Relaxed structures: P-421c Pd4S(100) on Pnma BeAl2O4(101)

2 cells of Pd4S(100) on 1 of BeAl2O4(101), with [001] along [010]; the film is strained by +0.9% and −2.5% in the plane and +1.1% along its normal. The learned potential PET-MAD placed the film on the substrate, for up to three pairs of terminations. DFT then relaxed up to 6 Å on each side of the interface, with the rest of the substrate held and the rest of the film rigid, and the same atoms of each slab alone.

The interface (40 Al, 20 Be, 80 O, 40 Pd and 10 S atoms), relaxed in r2SCAN+rVV10:
190
Lattice="5.4603 0 0 0 10.3644 0 0 0 46.08" pbc="T T F"
Be 4.094 2.977 6.531
O 2.878 3.815 6.859
O 5.31 3.815 6.861
O 1.364 8.084 7.22
Be 1.362 6.545 7.264
O 4.094 8.642 7.281
O 4.095 1.707 7.532
Al 4.094 5.035 7.612
Al 4.095 10.342 7.806
O 0.03 6.17 8.036
O 2.697 6.17 8.033
O 1.365 1.666 8.068
Al 0.069 2.843 8.447
Al 2.662 2.843 8.446
Al 2.735 8.07 8.414
Al 5.454 8.07 8.414
O 2.802 9.923 8.991
O 5.388 9.922 8.993
O 4.095 3.918 9.074
O 1.365 3.943 9.294
Al 1.365 0.601 9.609
Al 1.365 5.741 9.684
O 1.364 7.635 9.711
O 4.095 7.92 9.794
Be 4.095 9.532 9.988
O 0.074 1.96 10.211
O 2.655 1.96 10.21
Be 4.096 4.647 10.45
Be 1.365 2.897 10.614
O 2.825 5.623 10.837
O 5.365 5.624 10.838
Be 1.365 8.312 11.143
O 1.365 9.991 11.229
O 4.095 10.26 11.337
Al 4.095 1.847 11.407
Al 4.095 7.041 11.443
O 4.095 3.668 11.764
O 1.365 3.556 12.038
O 0.083 8.037 12.156
O 2.647 8.037 12.156
Al 0 4.723 12.528
Al 2.73 4.723 12.528
Al 0 9.906 12.528
Al 2.73 9.906 12.528
O 2.813 1.41 12.9
O 5.377 1.41 12.9
O 4.095 5.891 13.018
O 1.365 5.779 13.292
Al 1.365 2.401 13.596
Al 1.365 7.603 13.637
O 1.365 9.54 13.74
O 4.095 9.822 13.828
Be 4.095 1.145 13.89
O 0.083 3.82 14.205
O 2.647 3.82 14.205
Be 4.095 6.576 14.418
Be 1.365 4.752 14.632
O 2.813 7.507 14.845
O 5.377 7.507 14.845
O 1.365 1.505 15.222
Be 1.365 10.182 15.159
O 4.095 1.788 15.31
Al 4.095 3.724 15.413
Al 4.095 8.926 15.453
O 4.095 5.548 15.758
O 1.365 5.436 16.032
O 0.083 9.918 16.15
O 2.647 9.918 16.15
Al 0 1.421 16.522
Al 2.73 1.421 16.522
Al 0 6.604 16.522
Al 2.73 6.604 16.522
O 2.813 3.29 16.894
O 5.377 3.29 16.894
O 4.095 7.771 17.012
O 1.365 7.659 17.286
Al 1.365 4.282 17.59
Al 1.365 9.483 17.631
O 1.365 1.055 17.734
O 4.095 1.338 17.822
Be 4.095 3.026 17.884
O 0.083 5.7 18.199
O 2.647 5.7 18.199
Be 4.095 8.456 18.412
Be 1.365 6.632 18.626
O 2.813 9.388 18.839
O 5.377 9.388 18.839
Be 1.365 1.698 19.154
O 1.365 3.385 19.216
O 4.095 3.668 19.304
Al 4.095 0.442 19.448
Al 4.095 5.605 19.407
O 4.095 7.429 19.752
O 1.365 7.317 20.026
O 0.083 1.433 20.144
O 2.647 1.433 20.144
Al 0 3.302 20.516
Al 2.73 3.302 20.516
Al 0 8.484 20.516
Al 2.73 8.484 20.516
O 2.813 5.17 20.888
O 5.377 5.17 20.888
O 4.095 9.651 21.006
O 1.365 9.539 21.28
Al 1.36 0.998 21.628
Al 1.366 6.162 21.588
O 1.365 2.946 21.727
O 4.095 3.225 21.836
Be 4.097 4.899 21.89
O 0.087 7.576 22.2
O 2.636 7.576 22.205
Be 4.087 10.332 22.413
Be 1.358 8.539 22.59
O 2.799 0.9 22.817
O 5.374 0.903 22.819
Be 1.373 3.614 23.124
O 1.377 5.268 23.233
O 4.106 5.562 23.317
Al 4.093 7.482 23.392
Al 4.096 2.276 23.477
O 4.082 9.288 23.734
O 1.342 9.248 23.965
O 0.092 3.304 24.143
O 2.649 3.296 24.142
Al 2.754 0.04 24.532
Al 5.398 0.032 24.539
Al 0.031 5.178 24.561
Al 2.744 5.169 24.561
O 5.408 7.037 24.948
O 4.08 1.174 24.981
O 2.813 7.032 24.967
O 1.345 1.078 25.32
Al 1.365 8.119 25.43
Al 1.359 2.881 25.454
O 1.395 4.735 25.761
O 4.129 5.074 25.787
Be 4.131 6.702 25.924
O 2.549 9.414 26.112
O 0.103 9.413 26.164
Be 1.333 10.355 26.581
Pd 4.062 3.521 27.303
Pd 4.009 8.499 27.541
Pd 1.961 5.367 27.909
Pd 1.282 2.712 27.993
Pd 1.2 8.023 28.156
Pd 4.819 5.972 28.391
Pd 4.981 0.674 28.456
Pd 2.214 0.202 28.683
S 3.378 2.219 28.96
S 3.027 7.11 29.154
Pd 5.033 3.638 29.951
Pd 4.971 8.746 30.103
Pd 2.313 3.707 30.484
Pd 1.134 6.296 30.577
Pd 2.32 8.828 30.704
Pd 0.819 1.274 30.837
Pd 3.564 1.011 31.01
Pd 3.876 6.071 31.114
S 0.498 4.52 31.919
S 0.493 9.672 31.949
Pd 4.128 3.158 32.645
Pd 4.133 8.32 32.709
Pd 1.374 2.662 33.091
Pd 1.374 7.844 33.091
Pd 2.36 0.067 33.288
Pd 2.36 5.25 33.288
Pd 5.088 0.509 33.733
Pd 5.088 5.691 33.733
S 3.239 1.9 34.455
S 3.239 7.082 34.455
Pd 5.17 3.378 35.241
Pd 5.17 8.56 35.241
Pd 2.486 3.724 35.7
Pd 2.486 8.906 35.7
Pd 1.355 1.121 35.833
Pd 1.355 6.304 35.833
Pd 4.095 0.872 36.31
Pd 4.095 6.054 36.31
S 0.652 4.43 37.094
S 0.652 9.612 37.094
Pd 4.315 3.21 37.986
Pd 4.315 8.393 37.986
Pd 1.578 2.622 38.264
Pd 1.578 7.804 38.264
Pd 2.432 0.029 38.464
Pd 2.432 5.211 38.464
Pd 5.175 0.623 38.764
Pd 5.175 5.805 38.764
S 3.353 1.818 39.56
S 3.353 7 39.56

The strained slab of P-421c Pd4S(100) alone (40 Pd and 10 S atoms), relaxed in r2SCAN+rVV10:
50
Lattice="5.4603 0 0 0 10.3644 0 0 0 25.6" pbc="T T F"
Pd 3.98 3.57 6.728
Pd 3.982 8.752 6.727
Pd 1.111 2.867 7.285
Pd 1.115 8.048 7.283
Pd 4.792 0.834 7.559
Pd 4.795 6.017 7.559
Pd 1.969 0.201 7.742
Pd 1.972 5.384 7.742
S 3.075 2.146 8.153
S 3.078 7.329 8.154
Pd 4.96 3.807 9.258
Pd 4.962 8.988 9.257
Pd 2.272 3.613 9.831
Pd 2.273 8.795 9.831
Pd 0.632 1.257 10.034
Pd 0.635 6.439 10.034
Pd 3.388 0.995 10.151
Pd 3.39 6.176 10.151
S 0.564 4.45 11.184
S 0.564 9.632 11.184
Pd 4.215 3.055 11.862
Pd 4.215 8.237 11.862
Pd 1.465 2.592 12.317
Pd 1.465 7.774 12.317
Pd 2.451 5.18 12.513
Pd 2.451 10.362 12.513
Pd 5.179 0.439 12.958
Pd 5.179 5.622 12.958
S 3.331 1.83 13.68
S 3.331 7.012 13.68
Pd 5.261 3.308 14.466
Pd 5.261 8.49 14.466
Pd 2.577 3.655 14.925
Pd 2.577 8.837 14.925
Pd 1.446 1.052 15.059
Pd 1.446 6.234 15.059
Pd 4.186 0.802 15.535
Pd 4.186 5.984 15.535
S 0.743 4.36 16.32
S 0.743 9.542 16.32
Pd 4.407 3.14 17.212
Pd 4.407 8.323 17.212
Pd 1.67 2.552 17.489
Pd 1.67 7.734 17.489
Pd 2.523 5.141 17.689
Pd 2.523 10.324 17.689
Pd 5.266 0.553 17.99
Pd 5.266 5.735 17.99
S 3.445 1.748 18.785
S 3.445 6.931 18.785

The interface (40 Al, 20 Be, 80 O, 40 Pd and 10 S atoms), relaxed in r2SCAN+rVV10:
190
Lattice="5.4603 0 0 0 10.3644 0 0 0 46.08" pbc="T T F"
Be 4.094 2.977 6.537
O 2.878 3.815 6.865
O 5.31 3.815 6.867
O 1.364 8.084 7.226
Be 1.362 6.545 7.27
O 4.094 8.642 7.287
O 4.095 1.707 7.537
Al 4.094 5.035 7.618
Al 4.095 10.342 7.811
O 0.03 6.17 8.041
O 2.697 6.17 8.039
O 1.365 1.666 8.073
Al 2.735 8.07 8.42
Al 5.454 8.07 8.42
Al 0.069 2.843 8.453
Al 2.662 2.843 8.452
O 2.802 9.923 8.997
O 5.388 9.922 8.998
O 4.095 3.918 9.08
O 1.365 3.943 9.299
Al 1.365 0.601 9.614
Al 1.365 5.741 9.69
O 1.364 7.635 9.716
O 4.095 7.92 9.799
Be 4.095 9.532 9.994
O 0.074 1.96 10.216
O 2.655 1.96 10.216
Be 4.096 4.647 10.456
Be 1.365 2.897 10.62
O 2.825 5.623 10.843
O 5.365 5.624 10.844
Be 1.365 8.312 11.148
O 1.365 9.991 11.235
O 4.095 10.26 11.343
Al 4.095 1.847 11.413
Al 4.095 7.041 11.449
O 4.095 3.668 11.769
O 1.365 3.556 12.044
O 0.083 8.037 12.161
O 2.647 8.037 12.161
Al 0 4.723 12.534
Al 2.73 4.723 12.534
Al 0 9.906 12.534
Al 2.73 9.906 12.534
O 2.813 1.41 12.906
O 5.377 1.41 12.906
O 4.095 5.891 13.023
O 1.365 5.779 13.298
Al 1.365 2.401 13.602
Al 1.365 7.603 13.642
O 1.365 9.54 13.745
O 4.095 9.822 13.834
Be 4.095 1.145 13.896
O 0.083 3.82 14.211
O 2.647 3.82 14.211
Be 4.095 6.576 14.423
Be 1.365 4.752 14.638
O 2.813 7.507 14.85
O 5.377 7.507 14.85
O 1.365 1.505 15.227
Be 1.365 10.182 15.165
O 4.095 1.788 15.316
Al 4.095 3.724 15.419
Al 4.095 8.926 15.459
O 4.095 5.548 15.764
O 1.365 5.436 16.038
O 0.083 9.918 16.155
O 2.647 9.918 16.155
Al 0 1.421 16.528
Al 2.73 1.421 16.528
Al 0 6.604 16.528
Al 2.73 6.604 16.528
O 2.813 3.29 16.9
O 5.377 3.29 16.9
O 4.095 7.771 17.018
O 1.365 7.659 17.292
Al 1.365 4.282 17.596
Al 1.365 9.483 17.636
O 1.365 1.055 17.739
O 4.095 1.338 17.828
Be 4.095 3.026 17.89
O 0.083 5.7 18.205
O 2.647 5.7 18.205
Be 4.095 8.456 18.417
Be 1.365 6.632 18.632
O 2.813 9.388 18.845
O 5.377 9.388 18.845
Be 1.365 1.698 19.159
O 1.365 3.385 19.222
O 4.095 3.668 19.31
Al 4.095 5.605 19.413
Al 4.095 0.442 19.453
O 4.095 7.429 19.758
O 1.365 7.317 20.032
O 0.083 1.433 20.15
O 2.647 1.433 20.15
Al 0 3.302 20.522
Al 2.73 3.302 20.522
Al 0 8.484 20.522
Al 2.73 8.484 20.522
O 2.813 5.17 20.894
O 5.377 5.17 20.894
O 4.095 9.651 21.012
O 1.365 9.539 21.286
Al 1.365 0.996 21.634
Al 1.366 6.163 21.611
O 1.365 2.947 21.723
O 4.095 3.218 21.827
Be 4.093 4.9 21.906
O 0.095 7.582 22.209
O 2.643 7.577 22.214
Be 4.089 10.317 22.426
Be 1.374 8.545 22.594
O 2.804 0.891 22.829
O 5.385 0.886 22.828
Be 1.371 3.652 23.094
O 1.366 5.274 23.264
O 4.087 5.561 23.334
Al 4.106 7.461 23.4
Al 4.091 2.261 23.453
O 4.089 9.273 23.748
O 1.384 9.274 23.969
O 0.076 3.284 24.097
O 2.652 3.284 24.1
Al 2.783 0.024 24.573
Al 5.405 0.016 24.551
Al 5.458 5.142 24.621
Al 2.732 5.156 24.634
O 5.416 7.029 24.94
O 4.094 1.166 24.969
O 2.773 7.042 25.025
Al 1.359 2.871 25.326
O 1.377 1.11 25.414
Al 1.338 8.144 25.414
O 1.374 4.604 25.799
O 4.1 5.1 25.822
Be 4.123 6.68 25.9
O 0.126 9.413 26.117
O 2.534 9.402 26.202
Be 1.294 10.32 26.577
S 4.607 2.376 27.622
S 4.533 7.441 27.851
Pd 2.758 3.656 28.098
Pd 2.828 8.925 28.276
Pd 0.05 4.17 28.699
Pd 0.977 1.577 28.808
Pd 0.124 9.355 28.776
Pd 0.971 6.76 28.959
Pd 3.644 1.121 29.256
Pd 3.627 6.126 29.394
S 1.808 4.843 30.095
S 1.847 10.086 30.15
Pd 3.659 3.486 30.813
Pd 3.645 8.623 30.813
Pd 0.943 3.034 31.312
Pd 5.402 0.463 31.432
Pd 0.952 8.234 31.365
Pd 5.428 5.624 31.501
Pd 2.712 0.914 31.944
Pd 2.686 6.061 31.971
S 4.555 2.304 32.68
S 4.557 7.481 32.687
Pd 2.706 3.702 33.445
Pd 2.706 8.884 33.445
Pd 5.44 4.144 33.894
Pd 5.44 9.326 33.894
Pd 0.966 1.556 34.091
Pd 0.966 6.738 34.091
Pd 3.694 1.114 34.535
Pd 3.694 6.297 34.535
S 1.869 4.884 35.209
S 1.869 10.066 35.209
Pd 1.877 2.879 36.335
Pd 4.572 3.135 36.251
Pd 1.877 8.061 36.335
Pd 4.572 8.318 36.251
Pd 0.182 0.529 36.603
Pd 0.182 5.711 36.603
Pd 2.955 0.274 37.117
Pd 2.955 5.456 37.117
S 5.006 2.104 38.262
S 5.006 7.286 38.262
Pd 0.644 4.019 38.702
Pd 0.644 9.201 38.702
Pd 3.229 3.324 38.854
Pd 3.229 8.506 38.854
Pd 1.472 1.318 39.131
Pd 1.472 6.5 39.131
Pd 4.048 0.588 39.562
Pd 4.048 5.77 39.562

The strained slab of P-421c Pd4S(100) alone (40 Pd and 10 S atoms), relaxed in r2SCAN+rVV10:
50
Lattice="5.4603 0 0 0 10.3644 0 0 0 25.6" pbc="T T F"
S 4.542 2.308 6.85
S 4.542 7.49 6.85
Pd 2.713 3.541 7.545
Pd 2.713 8.723 7.545
Pd 5.446 4.112 7.961
Pd 5.446 9.294 7.961
Pd 0.867 1.552 8.158
Pd 0.866 6.734 8.158
Pd 3.62 1 8.499
Pd 3.62 6.182 8.499
S 1.805 4.884 9.261
S 1.805 10.066 9.261
Pd 3.698 3.426 10.095
Pd 3.699 8.608 10.095
Pd 0.995 3.027 10.551
Pd 0.996 8.209 10.551
Pd 5.417 0.427 10.688
Pd 5.417 5.609 10.688
Pd 2.701 0.85 11.156
Pd 2.701 6.032 11.156
S 4.581 2.266 11.903
S 4.581 7.448 11.903
Pd 2.726 3.671 12.656
Pd 2.726 8.853 12.656
Pd 0 4.113 13.105
Pd 0 9.295 13.105
Pd 0.986 1.525 13.302
Pd 0.986 6.707 13.302
Pd 3.714 1.083 13.747
Pd 3.714 6.266 13.747
S 1.89 4.853 14.42
S 1.89 10.035 14.42
Pd 1.898 2.848 15.546
Pd 4.592 3.104 15.462
Pd 1.898 8.03 15.546
Pd 4.592 8.287 15.462
Pd 0.203 0.498 15.814
Pd 0.203 5.68 15.814
Pd 2.975 0.243 16.329
Pd 2.975 5.425 16.329
S 5.026 2.073 17.473
S 5.026 7.255 17.473
Pd 0.664 3.988 17.914
Pd 0.664 9.17 17.914
Pd 3.249 3.293 18.065
Pd 3.249 8.475 18.065
Pd 1.492 1.287 18.343
Pd 1.492 6.469 18.343
Pd 4.068 0.557 18.773
Pd 4.068 5.739 18.773
